Relaxed crystal structures

ZrZnBi2 (I4/mmm), relaxed in r2SCAN+rVV10:
{"group": "I4/mmm", "cell": {"a": 4.281, "c": 22.08}, "sites": [["Zr", "4c", 0, 0.5, 0], ["Zn", "4e", 0, 0, 0.0945], ["Bi", "4e", 0, 0, 0.2251], ["Bi", "4e", 0, 0, 0.3948]]}

ZrZnBi2 (P4/nmm), relaxed in r2SCAN+rVV10:
{"group": "P4/nmm", "origin": 2, "cell": {"a": 4.064, "c": 12.066}, "sites": [["Zn", "2a", 0.75, 0.25, 0], ["Zr", "2c", 0.25, 0.25, 0.1898], ["Bi", "2c", 0.25, 0.25, 0.7683], ["Bi", "2c", 0.25, 0.25, 0.4454]]}

ZrZnBi (P4/nmm), no spin, relaxed in r2SCAN+rVV10:
{"group": "P4/nmm", "origin": 2, "cell": {"a": 4.046, "c": 8.266}, "sites": [["Zn", "2a", 0.75, 0.25, 0], ["Zr", "2c", 0.25, 0.25, 0.2639], ["Bi", "2c", 0.25, 0.25, 0.647]]}

ZrBi2 (Pnnm), no spin, relaxed in r2SCAN+rVV10:
{"group": "Pnnm", "cell": {"a": 15.541, "b": 10.308, "c": 4.024}, "sites": [["Zr", "4g", 0.7513, 0.5213, 0], ["Zr", "4g", 0.994, 0.8361, 0.5], ["Bi", "4g", 0.8944, 0.0126, 0], ["Bi", "4g", 0.9429, 0.6221, 0], ["Bi", "4g", 0.8003, 0.7329, 0.5], ["Bi", "4g", 0.8482, 0.3443, 0.5]]}

ZrZnBi2 (C2/m), relaxed in r2SCAN+rVV10:
{"group": "C2/m", "cell": {"a": 20.055, "b": 4.027, "c": 9.711, "beta": 100.51}, "sites": [["Zr", "4i", 0.0106, 0.5, 0.8372], ["Zr", "4i", 0.2044, 0, 0.5951], ["Bi", "4i", 0.0834, 0, 0.0561], ["Bi", "4i", 0.0511, 0, 0.633], ["Bi", "4i", 0.1688, 0.5, 0.8267], ["Bi", "4i", 0.124, 0.5, 0.3993], ["Zn", "4i", 0.2249, 0.5, 0.1113], ["Zn", "4i", 0.1984, 0, 0.2798]]}

ZrZnBi2 (P2/m), relaxed in r2SCAN+rVV10:
{"group": "P2/m", "cell": {"a": 45.948, "b": 4.056, "c": 10.277, "beta": 92.01}, "sites": [["Zr", "2n", 0.0019, 0.5, 0.164], ["Zr", "2m", 0.0841, 0, 0.4911], ["Zr", "2m", 0.1667, 0, 0.6899], ["Zr", "2n", 0.0847, 0.5, 0.9913], ["Zr", "2m", 0.1708, 0, 0.3626], ["Zr", "2n", 0.2534, 0.5, 0.0618], ["Zr", "2n", 0.3358, 0.5, 0.8851], ["Zr", "2m", 0.2528, 0, 0.5625], ["Zr", "2n", 0.3377, 0.5, 0.2171], ["Zr", "2m", 0.4213, 0, 0.549], ["Bi", "2m", 0.0192, 0, 0.3803], ["Bi", "2m", 0.0357, 0, 0.9932], ["Bi", "2n", 0.0514, 0.5, 0.6636], ["Bi", "2n", 0.0674, 0.5, 0.2775], ["Bi", "2n", 0.1497, 0.5, 0.9012], ["Bi", "2n", 0.133, 0.5, 0.508], ["Bi", "2m", 0.1176, 0, 0.1733], ["Bi", "2m", 0.1015, 0, 0.7832], ["Bi", "2n", 0.1884, 0.5, 0.1523], ["Bi", "2n", 0.2041, 0.5, 0.5449], ["Bi", "2m", 0.2206, 0, 0.8784], ["Bi", "2m", 0.2365, 0, 0.2703], ["Bi", "2m", 0.3183, 0, 0.667], ["Bi", "2m", 0.3026, 0, 0.0573], ["Bi", "2n", 0.2861, 0.5, 0.3924], ["Bi", "2n", 0.2704, 0.5, 0.774], ["Bi", "2m", 0.3574, 0, 0.4293], ["Bi", "2m", 0.3734, 0, 0.0461], ["Bi", "2n", 0.3869, 0.5, 0.7015], ["Bi", "2n", 0.4062, 0.5, 0.3253], ["Zn", "2n", 0.4203, 0.5, -0.0711], ["Zn", "2m", 0.4509, 0, 0.8227], ["Zn", "2m", 0.4351, 0, 0.068], ["Zn", "2m", 0.4565, 0, 0.3207], ["Zn", "2n", 0.4536, 0.5, 0.6884], ["Zn", "2n", 0.4721, 0.5, 0.4574], ["Zn", "2n", 0.4612, 0.5, 0.1774], ["Zn", "2n", 0.4766, 0.5, 0.9338], ["Zn", "2m", 0.4869, 0, 0.6142], ["Zn", "2m", 0.508, 0, 0.8753]]}

ZrZnBi2 (I4/mcm), relaxed in r2SCAN+rVV10:
{"group": "I4/mcm", "cell": {"a": 7.614, "c": 6.617}, "sites": [["Zr", "4a", 0, 0, 0.25], ["Zn", "4b", 0, 0.5, 0.25], ["Bi", "8h", 0.202, 0.702, 0]]}

ZrZnBi2 (Cmc21), relaxed in r2SCAN+rVV10:
{"group": "Cmc2_1", "cell": {"a": 4.032, "b": 92.235, "c": 10.258}, "sites": [["Zr", "4a", 0.5, 0.0395, 0.1628], ["Zr", "4a", 0, 0.0821, 0.4774], ["Zr", "4a", 0, 0.1227, 0.6634], ["Zr", "4a", 0.5, 0.081, 0.9794], ["Zr", "4a", 0, 0.1246, 0.335], ["Zr", "4a", 0.5, 0.1655, 0.0217], ["Zr", "4a", 0.5, 0.2069, 0.8361], ["Zr", "4a", 0, 0.1659, 0.5219], ["Zr", "4a", 0.5, 0.2089, 0.164], ["Zr", "4a", 0, 0.2498, 0.4785], ["Bi", "4a", 0, 0.048, 0.3924], ["Bi", "4a", 0, 0.0552, 0.9833], ["Bi", "4a", 0.5, 0.0659, 0.6661], ["Bi", "4a", 0.5, 0.0718, 0.2689], ["Bi", "4a", 0.5, 0.1138, 0.8786], ["Bi", "4a", 0.5, 0.106, 0.4857], ["Bi", "4a", 0, 0.0972, 0.1569], ["Bi", "4a", 0, 0.0902, 0.7683], ["Bi", "4a", 0.5, 0.1331, 0.1221], ["Bi", "4a", 0.5, 0.1415, 0.5121], ["Bi", "4a", 0, 0.1491, 0.8448], ["Bi", "4a", 0, 0.1572, 0.2329], ["Bi", "4a", 0, 0.1982, 0.6224], ["Bi", "4a", 0, 0.19, 0.0124], ["Bi", "4a", 0.5, 0.1822, 0.3441], ["Bi", "4a", 0.5, 0.1741, 0.7333], ["Bi", "4a", 0, 0.2174, 0.378], ["Bi", "4a", 0, 0.2257, 0.9874], ["Bi", "4a", 0.5, 0.2335, 0.6557], ["Bi", "4a", 0.5, 0.2415, 0.2672], ["Zn", "4a", 0.5, 0.0241, 0.417], ["Zn", "4a", 0.5, 0.0244, 0.6584], ["Zn", "4a", 0.5, 0.033, 0.8893], ["Zn", "4a", 0, 0.0403, 0.7328], ["Zn", "4a", 0, 0.0201, 0.0338], ["Zn", "4a", 0, 0.0192, 0.2758], ["Zn", "4a", 0, 0.0111, 0.5337], ["Zn", "4a", 0, 0.0112, 0.7884], ["Zn", "4a", 0.5, 0.0054, 0.1894], ["Zn", "4a", 0.5, 0.9943, 0.4376]]}

ZrZnBi2 (Pnma), relaxed in r2SCAN+rVV10:
{"group": "Pnma", "cell": {"a": 18.384, "b": 4.19, "c": 9.977}, "sites": [["Zr", "4c", 0.0391, 0.75, 0.1342], ["Zr", "4c", 0.2534, 0.25, 0.4821], ["Bi", "4c", 0.0598, 0.25, 0.3741], ["Bi", "4c", 0.1252, 0.25, 0.9912], ["Bi", "4c", 0.189, 0.75, 0.6724], ["Bi", "4c", 0.1851, 0.75, 0.2887], ["Zn", "4c", 0.063, 0.75, 0.8266], ["Zn", "4c", 0.0724, 0.25, 0.6582]]}

ZrZnBi2 (C2/m), relaxed in r2SCAN+rVV10:
{"group": "C2/m", "cell": {"a": 91.567, "b": 4.038, "c": 10.372, "beta": 93.55}, "sites": [["Zr", "4i", 0.001, 0.5, 0.1642], ["Zr", "4i", 0.0421, 0, 0.5018], ["Zr", "4i", 0.0836, 0, 0.7093], ["Zr", "4i", 0.0426, 0.5, 0.002], ["Zr", "4i", 0.0857, 0, 0.3832], ["Zr", "4i", 0.1269, 0.5, 0.0906], ["Zr", "4i", 0.1688, 0.5, 0.9263], ["Zr", "4i", 0.127, 0, 0.5922], ["Zr", "4i", 0.1691, 0.5, 0.2579], ["Zr", "4i", 0.2112, 0, 0.5875], ["Bi", "4i", 0.0096, 0, 0.3823], ["Bi", "4i", 0.0179, 0, 0.9977], ["Bi", "4i", 0.0257, 0.5, 0.6699], ["Bi", "4i", 0.0338, 0.5, 0.2856], ["Bi", "4i", 0.0752, 0.5, 0.9185], ["Bi", "4i", 0.0667, 0.5, 0.5244], ["Bi", "4i", 0.059, 0, 0.1877], ["Bi", "4i", 0.0509, 0, 0.7953], ["Bi", "4i", 0.0944, 0.5, 0.1748], ["Bi", "4i", 0.1025, 0.5, 0.5687], ["Bi", "4i", 0.1106, 0, 0.9038], ["Bi", "4i", 0.1185, 0, 0.298], ["Bi", "4i", 0.16, 0, 0.7059], ["Bi", "4i", 0.1517, 0, 0.091], ["Bi", "4i", 0.1434, 0.5, 0.4253], ["Bi", "4i", 0.1358, 0.5, 0.8066], ["Bi", "4i", 0.1792, 0, 0.4707], ["Bi", "4i", 0.1873, 0, 0.0966], ["Bi", "4i", 0.194, 0.5, 0.7383], ["Bi", "4i", 0.2039, 0.5, 0.3651], ["Zn", "4i", 0.2065, 0.5, 0.989], ["Zn", "4i", 0.2189, 0, 0.8611], ["Zn", "4i", 0.2188, 0, 0.1069], ["Zn", "4i", 0.2363, 0, 0.3855], ["Zn", "4i", 0.2282, 0.5, 0.7478], ["Zn", "4i", 0.2323, 0.5, 0.514], ["Zn", "4i", 0.2305, 0.5, 0.2367], ["Zn", "4i", 0.2352, 0.5, 0.9988], ["Zn", "4i", 0.2432, 0, 0.6521], ["Zn", "4i", 0.2458, 0, 0.157]]}

ZrZnBi2 (P6mm), relaxed in r2SCAN+rVV10:
{"group": "P6mm", "cell": {"a": 6.121, "c": 9.8}, "sites": [["Zr", "3c", 0.5, 0, 0], ["Zn", "3c", 0.5, 0, 0.4955], ["Bi", "1a", 0, 0, 0.0007], ["Bi", "1a", 0, 0, 0.5423], ["Bi", "2b", "1/3", "2/3", 0.2541], ["Bi", "2b", "1/3", "2/3", 0.7442]]}

Zr3Bi5 (P6/mmm), no spin, relaxed in r2SCAN+rVV10:
{"group": "P6/mmm", "cell": {"a": 6.009, "c": 9.11}, "sites": [["Zr", "3f", 0.5, 0, 0], ["Bi", "1a", 0, 0, 0], ["Bi", "4h", "1/3", "2/3", 0.2871]]}

ZrZnBi2 (Pmmn), relaxed in r2SCAN+rVV10:
{"group": "Pmmn", "origin": 2, "cell": {"a": 4.067, "b": 4.068, "c": 11.536}, "sites": [["Zr", "2a", 0.25, 0.25, 0.1856], ["Zn", "2b", 0.25, 0.75, 0.3689], ["Bi", "2a", 0.25, 0.25, 0.9076], ["Bi", "2b", 0.25, 0.75, 0.6176]]}
